Relaxed surfaces of Ba3Y2O6 (I4/mmm)

Miller indices refer to the conventional cell with roughly a = 4.4 Å, c = 21.8 Å. A slab's termination, or an adsorbate's site, needn't be the most stable one. Unless it was free, the lattice is the bulk crystal's, which may come from another functional.

A (001) slab with H2O added as an adsorbate (12 Ba, 2 H, 25 O and 8 Y atoms), relaxed in r2SCAN with the first 20 atoms held:
47
Lattice="8.748 0 0 0 8.748 0 0 0 24.3861" pbc="T T F"
Ba 6.544 2.199 6.21
O 4.91 0.203 6.641
O 8.187 0.207 6.638
O 4.433 3.801 6.654
O 8.67 3.805 6.658
Ba 2.164 2.391 6.907
Ba 6.539 6.947 6.899
Ba 2.165 6.564 7.203
O 2.17 0.077 8.548
Y 4.422 0.137 8.673
Y 8.663 0.136 8.674
Y 4.451 4.298 8.685
Y 8.636 4.299 8.689
O 4.361 6.594 8.674
O 8.729 6.593 8.686
O 2.17 4.394 8.819
O 6.543 4.386 9.444
O 6.543 8.736 9.426
O 0.007 2.208 9.516
O 4.333 2.207 9.518
Ba 6.542 2.17 10.95
Ba 2.167 6.551 10.915
Ba 6.545 6.591 10.9
Ba 2.17 2.223 10.966
O 2.169 0.024 12.412
O 2.167 4.373 12.427
O 4.382 6.586 12.364
O 8.704 6.589 12.366
O 4.375 2.206 13.156
O 8.715 2.209 13.185
Y 0.052 4.502 13.173
Y 4.287 4.499 13.167
Y 0.098 8.661 13.215
Y 4.247 8.659 13.205
O 6.547 8.732 13.174
O 6.543 4.465 13.257
Ba 6.528 2.235 14.678
Ba 2.155 2.552 14.977
Ba 6.555 6.742 14.969
O 3.883 4.548 15.218
O 0.461 4.575 15.222
O 0.161 8.172 15.261
O 4.205 8.183 15.256
Ba 2.185 6.374 15.791
H 1.359 0.083 16.19
H 3.005 0.084 16.177
O 2.183 0.411 16.687

A (001) slab with NH3 added as an adsorbate (12 Ba, 3 H, 1 N, 24 O and 8 Y atoms), relaxed in r2SCAN with the first 20 atoms held:
48
Lattice="8.748 0 0 0 8.748 0 0 0 24.3861" pbc="T T F"
Ba 6.544 2.199 6.21
O 4.91 0.203 6.641
O 8.187 0.207 6.638
O 4.433 3.801 6.654
O 8.67 3.805 6.658
Ba 2.164 2.391 6.907
Ba 6.539 6.947 6.899
Ba 2.165 6.564 7.203
O 2.17 0.077 8.548
Y 4.422 0.137 8.673
Y 8.663 0.136 8.674
Y 4.451 4.298 8.685
Y 8.636 4.299 8.689
O 4.361 6.594 8.674
O 8.729 6.593 8.686
O 2.17 4.394 8.819
O 6.543 4.386 9.444
O 6.543 8.736 9.426
O 0.007 2.208 9.516
O 4.333 2.207 9.518
Ba 2.159 6.552 10.923
Ba 6.548 6.598 10.902
Ba 2.171 2.223 10.976
Ba 6.543 2.166 10.957
O 2.156 0.011 12.432
O 2.162 4.371 12.431
O 4.378 6.59 12.352
O 8.704 6.591 12.379
O 6.544 0.01 13.077
O 4.317 2.22 13.171
O 8.744 2.216 13.219
Y 0.051 4.51 13.2
Y 4.286 4.507 13.172
Y 0.075 8.673 13.215
Y 4.255 8.678 13.184
O 6.541 4.478 13.289
Ba 6.522 2.222 14.712
Ba 6.497 6.734 14.926
Ba 2.177 2.571 14.957
O 0.555 4.575 15.226
O 3.848 4.581 15.216
O 4.276 8.158 15.209
O 0.093 8.171 15.263
Ba 2.194 6.55 15.673
H 8.22 0.403 16.585
N 7.689 1.065 17.205
H 7.114 0.511 17.828
H 8.348 1.555 17.8

A (001) slab with NH3 added as an adsorbate (12 Ba, 3 H, 1 N, 24 O and 8 Y atoms), relaxed in r2SCAN with the first 20 atoms held:
48
Lattice="8.748 0 0 0 8.748 0 0 0 24.3861" pbc="T T F"
Ba 6.544 2.199 6.21
O 4.91 0.203 6.641
O 8.187 0.207 6.638
O 4.433 3.801 6.654
O 8.67 3.805 6.658
Ba 2.164 2.391 6.907
Ba 6.539 6.947 6.899
Ba 2.165 6.564 7.203
O 2.17 0.077 8.548
Y 4.422 0.137 8.673
Y 8.663 0.136 8.674
Y 4.451 4.298 8.685
Y 8.636 4.299 8.689
O 4.361 6.594 8.674
O 8.729 6.593 8.686
O 2.17 4.394 8.819
O 6.543 4.386 9.444
O 6.543 8.736 9.426
O 0.007 2.208 9.516
O 4.333 2.207 9.518
Ba 2.16 6.537 10.929
Ba 6.563 6.598 10.906
Ba 2.162 2.221 10.974
Ba 6.55 2.17 10.955
O 2.163 0.003 12.418
O 2.168 4.361 12.45
O 4.391 6.58 12.367
O 8.718 6.569 12.384
O 6.549 0.04 13.045
Y 4.265 8.689 13.149
O 0.017 2.212 13.235
O 4.342 2.214 13.168
Y 0.062 4.503 13.236
Y 4.303 4.489 13.16
Y 0.075 8.66 13.22
O 6.559 4.409 13.281
Ba 6.54 2.177 14.681
Ba 2.196 2.538 14.973
Ba 6.405 6.716 14.984
O 3.91 4.619 15.204
O 4.271 8.241 15.193
O 0.58 4.538 15.274
O 0.12 8.214 15.26
Ba 2.246 6.589 15.621
H 8.557 5.495 16.794
H 8.473 7.157 16.885
N 8.108 6.282 17.29
H 8.283 6.233 18.284

A (001) slab with NH3 added as an adsorbate (12 Ba, 3 H, 1 N, 24 O and 8 Y atoms), relaxed in r2SCAN with the first 20 atoms held:
48
Lattice="8.748 0 0 0 8.748 0 0 0 24.3861" pbc="T T F"
Ba 6.544 2.199 6.21
O 4.91 0.203 6.641
O 8.187 0.207 6.638
O 4.433 3.801 6.654
O 8.67 3.805 6.658
Ba 2.164 2.391 6.907
Ba 6.539 6.947 6.899
Ba 2.165 6.564 7.203
O 2.17 0.077 8.548
Y 4.422 0.137 8.673
Y 8.663 0.136 8.674
Y 4.451 4.298 8.685
Y 8.636 4.299 8.689
O 4.361 6.594 8.674
O 8.729 6.593 8.686
O 2.17 4.394 8.819
O 6.543 4.386 9.444
O 6.543 8.736 9.426
O 0.007 2.208 9.516
O 4.333 2.207 9.518
Ba 2.158 6.536 10.924
Ba 6.553 6.594 10.902
Ba 2.168 2.224 10.992
Ba 6.54 2.181 10.95
O 2.164 4.386 12.397
O 4.393 6.569 12.351
O 8.697 6.593 12.42
O 2.129 8.737 12.454
O 6.549 0.059 12.946
Y 4.263 8.674 13.149
O 4.327 2.208 13.221
Y 0.08 4.506 13.239
Y 4.276 4.484 13.177
Y 0.034 8.684 13.173
O 0.014 2.198 13.28
O 6.551 4.399 13.264
Ba 6.511 2.148 14.684
Ba 6.367 6.585 14.981
Ba 2.186 2.595 15.16
O 4.023 4.745 15.241
O 4.382 8.149 15.16
O 0.593 4.676 15.25
O 8.539 8.302 15.319
Ba 2.287 6.608 15.765
H 0.425 8.667 15.993
N 1.747 0.554 17
H 2.733 0.406 17.224
H 1.312 0.709 17.909

A (001) slab with NH3 added as an adsorbate (12 Ba, 3 H, 1 N, 24 O and 8 Y atoms), relaxed in r2SCAN with the first 20 atoms held:
48
Lattice="8.748 0 0 0 8.748 0 0 0 24.3861" pbc="T T F"
Ba 6.544 2.199 6.21
O 4.91 0.203 6.641
O 8.187 0.207 6.638
O 4.433 3.801 6.654
O 8.67 3.805 6.658
Ba 2.164 2.391 6.907
Ba 6.539 6.947 6.899
Ba 2.165 6.564 7.203
O 2.17 0.077 8.548
Y 4.422 0.137 8.673
Y 8.663 0.136 8.674
Y 4.451 4.298 8.685
Y 8.636 4.299 8.689
O 4.361 6.594 8.674
O 8.729 6.593 8.686
O 2.17 4.394 8.819
O 6.543 4.386 9.444
O 6.543 8.736 9.426
O 0.007 2.208 9.516
O 4.333 2.207 9.518
Ba 2.165 6.549 10.925
Ba 6.547 6.6 10.904
Ba 2.169 2.221 10.983
Ba 6.541 2.168 10.951
O 2.16 0.006 12.449
O 2.169 4.378 12.421
O 4.382 6.584 12.369
O 8.704 6.59 12.385
O 6.544 0.02 13.052
O 4.367 2.215 13.179
O 8.731 2.214 13.211
Y 0.054 4.504 13.193
Y 4.287 4.497 13.181
Y 0.069 8.677 13.21
Y 4.261 8.678 13.191
O 6.545 4.44 13.29
Ba 6.532 2.195 14.668
Ba 6.514 6.729 14.95
Ba 2.167 2.591 15.046
O 0.53 4.61 15.223
O 3.861 4.61 15.227
O 4.303 8.172 15.22
O 0.018 8.201 15.265
Ba 2.201 6.553 15.621
H 0.683 0.336 16.606
N 1.187 0.965 17.291
H 1.925 0.439 17.746
H 0.535 1.227 18.021

A (001) slab (12 Ba, 24 O and 8 Y atoms), relaxed in r2SCAN with the first 20 atoms held:
44
Lattice="8.748 0 0 0 8.748 0 0 0 24.3861" pbc="T T F"
Ba 6.544 2.199 6.21
O 4.91 0.203 6.641
O 8.187 0.207 6.638
O 4.433 3.801 6.654
O 8.67 3.805 6.658
Ba 2.164 2.391 6.907
Ba 6.539 6.947 6.899
Ba 2.165 6.564 7.203
O 2.17 0.077 8.548
Y 4.422 0.137 8.673
Y 8.663 0.136 8.674
Y 4.451 4.298 8.685
Y 8.636 4.299 8.689
O 4.361 6.594 8.674
O 8.729 6.593 8.686
O 2.17 4.394 8.819
O 6.543 4.386 9.444
O 6.543 8.736 9.426
O 0.007 2.208 9.516
O 4.333 2.207 9.518
Ba 2.168 6.541 10.928
Ba 6.544 6.599 10.9
Ba 2.17 2.225 10.978
Ba 6.542 2.167 10.95
O 2.169 0.01 12.435
O 2.167 4.364 12.448
O 4.381 6.582 12.364
O 8.705 6.582 12.367
O 6.543 0.024 13.057
O 4.351 2.22 13.195
O 8.737 2.22 13.208
Y 0.047 4.51 13.205
Y 4.289 4.509 13.205
Y 0.076 8.673 13.194
Y 4.262 8.673 13.189
O 6.543 4.446 13.324
Ba 6.538 2.188 14.677
Ba 2.162 2.575 14.985
Ba 6.54 6.765 14.972
O 0.535 4.578 15.239
O 3.812 4.581 15.24
O 0.054 8.182 15.226
O 4.302 8.18 15.222
Ba 2.168 6.576 15.657
